Relaxed crystal structures

NaLiMg2F6 (R3), relaxed in r2SCAN:
{"group": "R3", "cell": {"a": 5.213, "c": 13.703}, "sites": [["Li", "3a", 0, 0, 0.283], ["Na", "3a", 0, 0, 0.7658], ["Mg", "3a", 0, 0, -0.0164], ["Mg", "3a", 0, 0, 0.4881], ["F", "9b", 0.3727, 0.0091, 0.2291], ["F", "9b", 0.6059, 0.0176, 0.7251]]}

NaLiMg2F6 (Pmc21), relaxed in r2SCAN:
{"group": "Pmc2_1", "cell": {"a": 7.608, "b": 5.188, "c": 5.478}, "sites": [["Li", "2a", 0, 0.7864, 0.07], ["Na", "2b", 0.5, 0.7776, 1.0061], ["Mg", "4c", 0.2495, 0.7439, 0.4517], ["F", "2a", 0, 0.8734, 0.4389], ["F", "2b", 0.5, 0.6429, 0.4145], ["F", "4c", 0.1926, 0.5696, 0.1349], ["F", "4c", 0.3047, -0.0475, 0.7383]]}

NaLiMg2F6 (Immm), relaxed in r2SCAN:
{"group": "Immm", "cell": {"a": 7.521, "b": 7.459, "c": 7.578}, "sites": [["Na", "2a", 0, 0, 0], ["Na", "2c", 0.5, 0.5, 0], ["Li", "2b", 0, 0.5, 0.5], ["Li", "2d", 0.5, 0, 0.5], ["Mg", "8k", 0.25, 0.25, 0.25], ["F", "8l", 0, 0.3052, 0.1779], ["F", "8m", 0.1875, 0, 0.2782], ["F", "8n", 0.3149, 0.1976, 0]]}

LiAgMg2F6 (Immm), relaxed in r2SCAN:
{"group": "Immm", "cell": {"a": 7.599, "b": 7.6, "c": 7.674}, "sites": [["Ag", "2a", 0, 0, 0], ["Ag", "2c", 0.5, 0.5, 0], ["Li", "2b", 0, 0.5, 0.5], ["Li", "2d", 0.5, 0, 0.5], ["Mg", "8k", 0.25, 0.25, 0.25], ["F", "8l", 0, 0.3028, 0.1806], ["F", "8m", 0.203, 0, 0.2718], ["F", "8n", 0.3132, 0.2001, 0]]}

LiAgZn2F6 (Immm), relaxed in r2SCAN:
{"group": "Immm", "cell": {"a": 7.66, "b": 7.71, "c": 7.797}, "sites": [["Ag", "2a", 0, 0, 0], ["Ag", "2c", 0.5, 0.5, 0], ["Li", "2b", 0, 0.5, 0.5], ["Li", "2d", 0.5, 0, 0.5], ["Zn", "8k", 0.25, 0.25, 0.25], ["F", "8l", 0, 0.3112, 0.1763], ["F", "8m", 0.1921, 0, 0.2678], ["F", "8n", 0.3176, 0.1967, 0]]}

LiAgNi2F6 (Immm), relaxed in r2SCAN:
{"group": "Immm", "cell": {"a": 7.581, "b": 7.674, "c": 7.686}, "sites": [["Ag", "2a", 0, 0, 0], ["Ag", "2c", 0.5, 0.5, 0], ["Li", "2b", 0, 0.5, 0.5], ["Li", "2d", 0.5, 0, 0.5], ["Ni", "8k", 0.25, 0.25, 0.25], ["F", "8l", 0, 0.308, 0.1792], ["F", "8m", 0.1982, 0, 0.2689], ["F", "8n", 0.3152, 0.1982, 0]]}

AgNiF3 (R-3c), relaxed in r2SCAN:
{"group": "R-3c", "cell": {"a": 5.575, "c": 13.424}, "sites": [["Ag", "6a", 0, 0, 0.25], ["Ni", "6b", 0, 0, 0], ["F", "18e", 0.4329, 0, 0.25]]}

LiAgNi2F6 (Immm), relaxed in PBEsol:
{"group": "Immm", "cell": {"a": 7.544, "b": 7.667, "c": 7.642}, "sites": [["Ag", "2a", 0, 0, 0], ["Ag", "2c", 0.5, 0.5, 0], ["Li", "2b", 0, 0.5, 0.5], ["Li", "2d", 0.5, 0, 0.5], ["Ni", "8k", 0.25, 0.25, 0.25], ["F", "8l", 0, 0.3075, 0.1807], ["F", "8m", 0.1992, 0, 0.2693], ["F", "8n", 0.3139, 0.1983, 0]]}
